Relaxed structures from a DFT study of S on C's site next to Ti on Si's site in SiC (P63mc); 4H polytype

They can include metastable forms, forms that only their symmetry keeps from distorting, and reference structures, such as a clean host or a free molecule. Many lattices were held, and may come from another functional. Learned potentials proposed many of the starting structures, and made any amorphous part.

A supercell with the defect (47 C, 1 S, 47 Si and 1 Ti atoms, net moment 2 μB), relaxed in HSE06:
96
Lattice="9.2337 5.3311 0 -9.2337 5.3311 0 0 5.3311 10.0772" pbc="T T T"
S -1.537 2.668 1.733
C 1.575 2.667 1.883
C -6.152 5.328 1.884
C 3.075 5.328 1.883
C 6.142 5.3 1.89
C -3.097 5.363 1.89
C 0.019 5.364 1.89
C -4.615 7.996 1.891
C -1.539 8.002 1.89
C 1.537 7.996 1.891
C 4.581 7.999 1.883
C 0.016 10.63 1.89
Si -4.622 4.444 2.522
Si 1.546 4.444 2.523
Si 4.598 4.421 2.521
Si -6.128 7.099 2.518
Si -3.081 7.139 2.532
Si 0.005 7.138 2.532
Si 3.052 7.099 2.518
Si -1.537 9.765 2.537
Si 1.56 9.752 2.522
Si 0.189 1.672 2.578
Si -1.538 4.656 2.58
Si 5.972 7.004 2.576
C 1.546 4.437 4.409
C -1.537 4.459 4.425
C -6.154 7.1 4.407
C -3.071 7.114 4.43
C -0.003 7.114 4.43
C 3.08 7.099 4.406
C 6.143 7.103 4.419
C -4.618 9.768 4.412
C -1.537 9.768 4.433
C 1.545 9.768 4.412
C 4.614 9.769 4.409
C 0.019 12.433 4.421
Si -3.096 5.334 5.045
Si 0.021 5.335 5.045
Si 3.081 5.328 5.045
Si -4.624 7.992 5.037
Si 1.549 7.992 5.037
Si 7.697 7.999 5.027
Si -3.081 10.656 5.045
Si 0.007 10.656 5.046
Si 3.077 10.659 5.045
Si -7.678 8 5.051
Si -1.537 7.997 5.1
Si 4.603 8 5.05
C 0.021 5.316 6.905
C -4.641 7.987 6.903
C 1.563 7.988 6.903
C 4.614 7.997 6.922
C 6.135 10.646 6.905
C -6.154 10.661 6.928
C -3.083 10.686 6.905
C 0.006 10.686 6.906
C 3.076 10.661 6.928
C -1.538 13.33 6.911
C 1.542 13.329 6.924
C -1.538 7.997 7.016
Si -1.54 6.132 7.548
Si -3.157 8.929 7.55
Si 1.539 6.222 7.556
Si -6.164 8.888 7.564
Si 0.078 8.93 7.551
Si 3.085 8.887 7.563
Si 6.15 8.877 7.557
Si -1.539 11.55 7.551
Si -4.623 11.559 7.562
Si 1.545 11.56 7.562
Si 4.616 11.553 7.556
Si 0.005 14.21 7.558
C -1.538 5.951 9.362
C 1.532 6.225 9.45
C -3.312 9.023 9.366
C 0.234 9.024 9.365
C -1.538 11.549 9.447
C 4.624 11.555 9.449
Ti -1.542 7.999 9.499
C 6.14 8.847 9.451
C -6.197 8.893 9.454
C 3.118 8.893 9.454
C -4.643 11.585 9.453
C 1.566 11.588 9.453
C 0.014 14.18 9.451
Si -4.648 8.017 10.053
Si 1.571 8.015 10.053
Si 4.618 7.998 10.069
Si 6.157 10.626 10.053
Si -6.159 10.666 10.061
Si -3.109 10.684 10.055
Si 0.033 10.685 10.054
Si 3.084 10.666 10.06
Si -1.538 13.325 10.063
Si 1.538 13.33 10.069
Si 0 15.958 10.055

A supercell with the defect (47 C, 1 S, 47 Si and 1 Ti atoms, net moment 2 μB), relaxed in PBEsol:
96
Lattice="9.2337 5.3311 0 -9.2337 5.3311 0 0 5.3311 10.0772" pbc="T T T"
S -1.539 2.672 1.683
C 1.574 2.668 1.882
C -6.154 5.329 1.884
C 3.075 5.328 1.883
C 6.144 5.299 1.889
C -3.1 5.365 1.89
C 0.02 5.364 1.89
C -4.616 7.996 1.891
C -1.54 8.002 1.891
C 1.536 7.996 1.892
C 4.581 8 1.883
C 0.013 10.629 1.89
Si -4.623 4.445 2.523
Si 1.546 4.444 2.523
Si 4.598 4.422 2.522
Si -6.13 7.097 2.52
Si -3.082 7.139 2.535
Si 0.004 7.138 2.535
Si 3.052 7.098 2.52
Si -1.537 9.764 2.54
Si 1.56 9.754 2.523
Si 0.185 1.673 2.576
Si -1.54 4.651 2.573
Si 5.976 7.007 2.573
C 1.548 4.434 4.409
C -1.535 4.452 4.42
C -6.152 7.097 4.408
C -3.068 7.111 4.433
C -0.002 7.111 4.433
C 3.082 7.097 4.408
C 6.148 7.103 4.417
C -4.616 9.767 4.413
C -1.535 9.765 4.435
C 1.547 9.767 4.413
C 4.615 9.767 4.409
C 0.018 12.432 4.42
Si -3.094 5.33 5.042
Si 0.021 5.33 5.042
Si 3.082 5.326 5.045
Si -4.622 7.99 5.036
Si 1.55 7.991 5.037
Si 4.606 8 5.05
Si 7.699 7.997 5.027
Si -3.079 10.656 5.043
Si 0.009 10.655 5.045
Si 3.079 10.658 5.046
Si -7.677 7.997 5.051
Si -1.535 7.995 5.104
C 0.019 5.314 6.907
C -4.641 7.986 6.906
C 1.563 7.987 6.906
C 4.614 7.996 6.923
C 6.134 10.644 6.907
C -6.155 10.661 6.929
C -3.083 10.688 6.906
C 0.007 10.689 6.907
C 3.078 10.66 6.929
C -1.539 13.328 6.912
C 1.542 13.328 6.925
C -1.536 7.998 7.026
Si -1.542 6.129 7.542
Si -3.16 8.931 7.544
Si 0.082 8.935 7.545
Si 1.538 6.222 7.557
Si -6.165 8.888 7.565
Si 3.085 8.887 7.563
Si 6.15 8.875 7.557
Si -4.625 11.56 7.563
Si -1.539 11.55 7.553
Si 1.546 11.561 7.563
Si 4.617 11.553 7.558
Si 0.004 14.207 7.558
C -1.537 5.98 9.375
Ti -1.548 8.005 9.431
C -3.292 9.015 9.379
C 0.213 9.014 9.374
C -1.539 11.554 9.448
C 1.534 6.225 9.45
C -6.193 8.894 9.454
C 3.113 8.894 9.453
C 6.142 8.854 9.451
C -4.64 11.583 9.452
C 1.562 11.585 9.454
C 4.62 11.557 9.451
C 0.01 14.187 9.452
Si -4.65 8.012 10.06
Si 1.57 8.01 10.058
Si 4.616 8 10.071
Si 6.149 10.633 10.059
Si -6.156 10.666 10.065
Si -3.102 10.691 10.063
Si 0.024 10.689 10.061
Si 3.08 10.666 10.064
Si -1.539 13.328 10.066
Si 1.537 13.331 10.072
Si 0.008 15.964 10.062

A supercell with the defect (47 C, 1 S, 47 Si and 1 Ti atoms, net moment 2 μB), relaxed in RPBE:
96
Lattice="9.2337 5.3311 0 -9.2337 5.3311 0 0 5.3311 10.0772" pbc="T T T"
S -1.538 2.671 1.704
C 1.574 2.669 1.882
C -6.153 5.328 1.883
C 3.075 5.328 1.883
C 6.144 5.299 1.889
C -3.099 5.364 1.89
C 0.021 5.363 1.89
C -4.616 7.996 1.891
C -1.539 8.002 1.89
C 1.537 7.995 1.892
C 4.581 8 1.883
C 0.014 10.63 1.89
Si -4.623 4.444 2.523
Si 1.546 4.444 2.523
Si 4.598 4.422 2.522
Si -6.13 7.098 2.52
Si -3.081 7.139 2.534
Si 0.004 7.138 2.534
Si 3.052 7.098 2.52
Si -1.537 9.764 2.539
Si 1.56 9.754 2.523
Si 0.187 1.672 2.577
Si -1.539 4.653 2.577
Si 5.975 7.006 2.575
C 1.547 4.435 4.409
C -1.536 4.454 4.423
C -6.152 7.098 4.408
C -3.069 7.112 4.431
C -0.002 7.112 4.431
C 3.081 7.098 4.407
C 6.147 7.103 4.419
C -4.617 9.768 4.412
C -1.535 9.766 4.434
C 1.546 9.767 4.412
C 4.615 9.768 4.409
C 0.018 12.433 4.421
Si -3.095 5.332 5.043
Si 0.021 5.331 5.043
Si 3.082 5.327 5.045
Si -4.623 7.99 5.036
Si 1.55 7.992 5.037
Si 7.698 7.998 5.028
Si -3.079 10.656 5.043
Si 0.009 10.655 5.045
Si 3.078 10.658 5.046
Si -7.677 7.998 5.052
Si -1.536 7.996 5.102
Si 4.605 8 5.05
C 0.021 5.315 6.906
C -4.641 7.986 6.904
C 1.564 7.987 6.904
C 4.614 7.996 6.923
C 6.134 10.644 6.906
C -6.155 10.661 6.929
C -3.083 10.688 6.906
C 0.007 10.689 6.907
C 3.077 10.66 6.928
C -1.538 13.328 6.912
C 1.542 13.329 6.925
C -1.537 7.997 7.02
Si -1.542 6.13 7.542
Si -3.159 8.931 7.544
Si 0.08 8.933 7.545
Si 1.538 6.222 7.557
Si -6.164 8.888 7.565
Si 3.085 8.887 7.563
Si 6.15 8.876 7.557
Si -1.539 11.55 7.553
Si -4.624 11.559 7.563
Si 1.546 11.56 7.563
Si 4.617 11.553 7.557
Si 0.004 14.208 7.558
C -1.538 5.968 9.37
C 1.533 6.225 9.45
C -3.301 9.019 9.374
C 0.222 9.018 9.371
C -1.539 11.552 9.447
C 4.622 11.556 9.45
Ti -1.546 8.004 9.455
C -6.194 8.894 9.454
C 3.115 8.894 9.454
C 6.141 8.852 9.451
C -4.641 11.584 9.452
C 1.563 11.586 9.453
C 0.011 14.184 9.452
Si -4.65 8.012 10.059
Si 1.571 8.011 10.057
Si 4.617 7.999 10.071
Si 6.151 10.631 10.058
Si -6.157 10.666 10.063
Si -3.104 10.689 10.061
Si 0.026 10.688 10.06
Si 3.081 10.666 10.062
Si -1.539 13.327 10.065
Si 1.537 13.331 10.071
Si 0.006 15.962 10.06

A supercell with the defect (47 C, 1 S, 47 Si and 1 Ti atoms, net moment 2 μB), relaxed in r2SCAN:
96
Lattice="9.2337 5.3311 0 -9.2337 5.3311 0 0 5.3311 10.0772" pbc="T T T"
S -1.537 2.669 1.72
C 1.574 2.667 1.883
C -6.153 5.329 1.884
C 3.076 5.329 1.883
C 6.142 5.301 1.89
C -3.097 5.363 1.89
C 0.019 5.364 1.891
C -4.615 7.997 1.891
C -1.539 8.002 1.89
C 1.537 7.996 1.892
C 4.582 7.999 1.883
C 0.015 10.631 1.89
Si -4.624 4.444 2.522
Si 1.548 4.444 2.523
Si 4.599 4.422 2.523
Si -6.129 7.1 2.52
Si -3.082 7.138 2.532
Si 0.006 7.138 2.532
Si 3.052 7.1 2.519
Si -1.537 9.764 2.537
Si 1.56 9.753 2.523
Si 0.186 1.673 2.577
Si -1.539 4.652 2.578
Si 5.975 7.007 2.575
C 1.547 4.437 4.409
C -1.537 4.458 4.424
C -6.153 7.099 4.408
C -3.071 7.113 4.431
C -0.002 7.113 4.431
C 3.08 7.099 4.407
C 6.143 7.103 4.419
C -4.618 9.767 4.413
C -1.536 9.768 4.434
C 1.545 9.767 4.413
C 4.614 9.769 4.408
C 0.02 12.433 4.42
Si -3.096 5.334 5.045
Si 0.021 5.334 5.045
Si 3.082 5.327 5.044
Si -4.624 7.99 5.038
Si 1.549 7.991 5.039
Si 4.603 8.001 5.049
Si 7.697 7.998 5.026
Si -3.08 10.655 5.045
Si 0.008 10.655 5.046
Si 3.077 10.658 5.044
Si -7.677 7.999 5.051
Si -1.537 7.997 5.1
C 0.02 5.315 6.905
C -4.641 7.988 6.904
C 1.563 7.989 6.905
C 4.614 7.997 6.921
C 6.134 10.645 6.905
C -6.155 10.661 6.927
C -3.084 10.686 6.906
C 0.008 10.687 6.907
C 3.077 10.661 6.927
C -1.538 13.329 6.911
C 1.542 13.329 6.923
C -1.538 7.996 7.019
Si -1.541 6.13 7.547
Si 1.537 6.223 7.555
Si -6.166 8.888 7.564
Si -3.157 8.93 7.55
Si 0.078 8.932 7.551
Si 3.087 8.887 7.563
Si 6.15 8.876 7.557
Si -1.539 11.549 7.551
Si -4.626 11.56 7.562
Si 1.547 11.561 7.562
Si 4.617 11.553 7.555
Si 0.005 14.207 7.557
C -1.538 5.956 9.364
C 1.531 6.226 9.448
C -3.306 9.021 9.37
C 0.228 9.022 9.368
C -1.539 11.55 9.446
C 4.624 11.557 9.448
Ti -1.543 7.999 9.488
C 6.14 8.848 9.45
C -6.195 8.894 9.454
C 3.117 8.894 9.453
C -4.643 11.584 9.452
C 1.565 11.586 9.453
C 0.014 14.18 9.451
Si -4.647 8.017 10.055
Si 1.569 8.016 10.054
Si 4.617 7.997 10.07
Si 6.156 10.627 10.055
Si -6.161 10.667 10.061
Si -3.107 10.685 10.057
Si 0.03 10.686 10.056
Si 3.085 10.667 10.06
Si -1.538 13.325 10.064
Si 1.538 13.329 10.07
Si 0.002 15.958 10.056
